Relaxed structures: R-3m KNdS2(10-14) on C2/m Ga2O3(100)

2 cells of KNdS2(10-14) on 4 of Ga2O3(100), with [1-210] along [021]; the film is strained by +1.7% and −4.7% in the plane and +1.1% along its normal. The learned potential PET-MAD placed the film on the substrate, for up to three pairs of terminations. DFT then relaxed up to 6 Å on each side of the interface, with the rest of the substrate held and the rest of the film rigid, and the same atoms of each slab alone.

The interface (64 Ga, 12 K, 12 Nd, 96 O and 24 S atoms), relaxed in r2SCAN+rVV10:
208
Lattice="6.0793 5.807 0 -6.0793 5.807 0 0 0 53.76" pbc="T T F"
O -4.56 4.522 6.807
O -1.52 4.522 6.807
O 1.52 4.522 6.807
O 4.559 4.522 6.807
O -4.562 7.026 6.789
O -1.522 7.026 6.789
O 1.518 7.026 6.789
O 4.557 7.026 6.789
Ga -3.042 5.777 7.066
Ga -0.002 5.777 7.066
Ga 3.038 5.777 7.066
Ga -0.002 11.584 7.066
Ga -1.52 2.866 7.667
Ga 1.519 2.866 7.667
Ga -1.52 8.673 7.667
Ga 1.519 8.673 7.667
O 0 2.854 8.729
O -3.04 8.661 8.729
O 0 8.661 8.729
O 3.039 8.661 8.729
O -3.04 5.8 8.957
O 0 5.8 8.957
O 3.04 5.8 8.957
O 0 11.607 8.957
Ga -4.559 5.769 9.971
Ga -1.52 5.769 9.971
Ga 1.52 5.769 9.971
Ga 4.559 5.769 9.971
Ga -3.042 2.958 10.677
Ga -0.002 2.958 10.677
Ga 3.038 2.958 10.677
Ga -0.002 8.765 10.677
O -1.522 4.153 10.812
O 1.518 4.153 10.812
O -1.522 9.96 10.812
O 1.518 9.96 10.812
O -1.521 1.573 10.882
O 1.519 1.573 10.882
O -1.521 7.38 10.882
O 1.519 7.38 10.882
O 0 2.749 12.701
O -3.04 8.556 12.701
O 0 8.556 12.701
O 3.04 8.556 12.701
O 0 0.141 12.789
O -3.04 5.948 12.789
O 0 5.948 12.789
O 3.04 5.948 12.789
Ga -4.559 7.16 12.869
Ga -1.52 7.16 12.869
Ga 1.52 7.16 12.869
Ga 4.559 7.16 12.869
Ga -3.04 4.341 13.676
Ga 0 4.341 13.676
Ga 3.04 4.341 13.676
Ga 0 10.148 13.676
O -1.52 4.299 14.715
O 1.52 4.299 14.715
O -1.52 10.106 14.715
O 1.52 10.106 14.715
O -1.52 1.485 14.799
O 1.52 1.485 14.799
O -1.52 7.292 14.799
O 1.52 7.292 14.799
Ga 0 1.442 15.838
Ga -3.04 7.249 15.838
Ga 0 7.249 15.838
Ga 3.04 7.249 15.838
Ga -4.559 4.431 16.645
Ga -1.52 4.431 16.645
Ga 1.52 4.431 16.645
Ga 4.559 4.431 16.645
O -3.04 5.643 16.725
O 0 5.643 16.725
O 3.04 5.643 16.725
O 0 11.45 16.725
O -3.04 3.035 16.813
O 0 3.035 16.813
O 3.04 3.035 16.813
O 0 8.842 16.813
O -1.52 4.206 18.642
O 1.52 4.206 18.642
O -1.52 10.013 18.642
O 1.52 10.013 18.642
O -1.52 1.599 18.73
O 1.52 1.599 18.73
O -1.52 7.405 18.73
O 1.52 7.405 18.73
Ga 0 2.811 18.81
Ga -3.04 8.618 18.81
Ga 0 8.618 18.81
Ga 3.04 8.618 18.81
Ga -4.559 5.799 19.618
Ga -1.52 5.799 19.618
Ga 1.52 5.799 19.618
Ga 4.559 5.799 19.618
O -3.04 2.943 20.74
O 0 2.943 20.74
O 3.04 2.943 20.74
O -3.04 5.756 20.656
O 0 5.756 20.656
O 3.04 5.756 20.656
O 0 8.749 20.74
O 0 11.563 20.656
Ga -1.52 2.9 21.779
Ga 1.52 2.9 21.779
Ga -1.52 8.707 21.779
Ga 1.52 8.707 21.779
Ga 0 0.081 22.587
Ga -3.04 5.888 22.587
Ga 0 5.888 22.587
Ga 3.04 5.888 22.587
O -4.559 7.1 22.667
O -1.52 7.1 22.667
O 1.52 7.1 22.667
O 4.559 7.1 22.667
O -4.559 4.492 22.755
O -1.52 4.492 22.755
O 1.52 4.492 22.755
O 4.559 4.492 22.755
O 3.047 3.079 24.635
O -3.037 5.663 24.57
O -0.008 5.656 24.568
O 3.053 5.67 24.579
O -0.014 8.897 24.641
O -0.013 11.481 24.587
O -3.029 3.068 24.652
O -0.009 3.07 24.672
Ga -1.523 4.273 24.762
Ga 1.522 4.266 24.756
Ga -1.526 10.101 24.77
Ga 1.523 10.076 24.752
Ga -3.023 7.275 25.487
Ga -0.033 7.275 25.464
Ga 3.097 7.271 25.533
Ga -0.047 1.462 25.55
O 1.509 7.241 26.438
O -4.552 7.247 26.484
O -1.521 7.247 26.537
O 4.558 7.238 26.639
O -4.555 4.384 26.68
O -1.531 4.393 26.707
O 1.535 4.379 26.688
O 4.54 4.383 26.729
Ga 0.012 4.367 27.719
Ga 0.011 10.189 27.729
Ga -3.055 4.375 27.759
Ga 3.019 4.373 27.793
Ga 1.52 1.473 28.34
Ga 1.502 7.286 28.276
Ga -1.514 7.255 28.477
O 0.005 6.002 28.628
O 0.005 8.543 28.63
O 2.982 8.541 28.626
O 0.068 0.181 28.66
Ga -1.518 1.454 28.706
O 0.033 2.762 28.65
O -3.039 6.002 28.68
O 2.957 6.008 28.685
O -3.033 8.52 28.657
S -1.448 1.43 31.144
K -1.211 10.009 31.083
Nd -1.18 4.227 31.412
S 1.57 4.329 31.462
S -1.092 7.035 31.53
Nd 1.811 7.041 31.538
K -4.253 7.104 31.453
S -4.09 4.066 31.632
S -1.27 4.219 34.191
S 1.772 7.111 34.268
K -1.079 1.197 34.399
Nd -4.148 4.122 34.4
Nd -1.125 7.036 34.413
K 1.941 4.108 34.495
S -3.959 6.912 34.617
S -0.925 9.811 34.598
S -4.111 4.093 37.276
S -1.072 6.997 37.276
K -0.93 3.973 37.46
Nd -3.968 6.878 37.46
K 2.109 6.877 37.46
Nd -0.928 9.782 37.46
S -0.786 0.95 37.645
S 2.254 3.853 37.645
S -3.978 6.869 40.323
S -0.938 9.773 40.323
Nd -0.795 0.944 40.508
K -3.836 3.845 40.507
Nd 2.245 3.847 40.508
K -0.796 6.749 40.507
S -0.652 3.725 40.693
S 2.387 6.629 40.693
S -0.862 0.97 43.439
S 2.177 3.873 43.439
Nd -0.693 3.77 43.623
K -3.768 6.703 43.616
Nd 2.346 6.674 43.623
K -0.728 9.607 43.616
S -3.614 3.707 43.746
S -0.574 6.61 43.746
S -0.806 3.859 46.502
S 2.234 6.763 46.502
Nd -3.732 3.805 46.558
Nd -0.692 6.708 46.558
K -0.616 0.842 46.795
K 2.424 3.745 46.795
S -3.478 6.536 46.84
S -0.438 9.439 46.84

The strained slab of R-3m KNdS2(10-14) alone (12 K, 12 Nd and 24 S atoms), relaxed in r2SCAN+rVV10:
48
Lattice="6.0793 5.807 0 -6.0793 5.807 0 0 0 28.8" pbc="T T F"
S -1.484 1.459 6.632
S 1.556 4.363 6.631
K -4.304 7.132 6.625
K -1.265 10.035 6.621
S -4.105 4.099 6.979
Nd -1.206 4.174 6.986
S -1.065 7.003 6.979
Nd 1.833 7.077 6.986
S -1.32 4.259 9.717
S 1.72 7.162 9.717
K -1.134 1.24 9.829
K 1.906 4.144 9.827
Nd -4.218 4.183 9.818
Nd -1.179 7.086 9.818
S -4.02 6.96 10.005
S -0.981 9.863 10.005
S -4.211 4.18 12.691
S -1.172 7.084 12.691
K -1.03 4.06 12.875
Nd -4.068 6.966 12.876
K 2.01 6.964 12.875
Nd -1.028 9.869 12.876
S -0.886 1.037 13.061
S 2.154 3.94 13.061
S -4.078 6.956 15.739
S -1.038 9.86 15.739
Nd -0.894 1.031 15.923
K -3.936 3.933 15.923
Nd 2.145 3.934 15.923
K -0.896 6.836 15.923
S -0.752 3.812 16.108
S 2.287 6.716 16.108
S -0.962 1.057 18.854
S 2.077 3.96 18.854
Nd -0.793 3.857 19.039
K -3.868 6.79 19.032
Nd 2.246 6.761 19.039
K -0.828 9.694 19.032
S -3.714 3.794 19.161
S -0.674 6.698 19.161
S -0.906 3.946 21.917
S 2.134 6.85 21.917
Nd -3.832 3.892 21.974
Nd -0.792 6.795 21.974
K -0.716 0.929 22.211
K 2.324 3.832 22.211
S -3.578 6.623 22.256
S -0.538 9.526 22.256
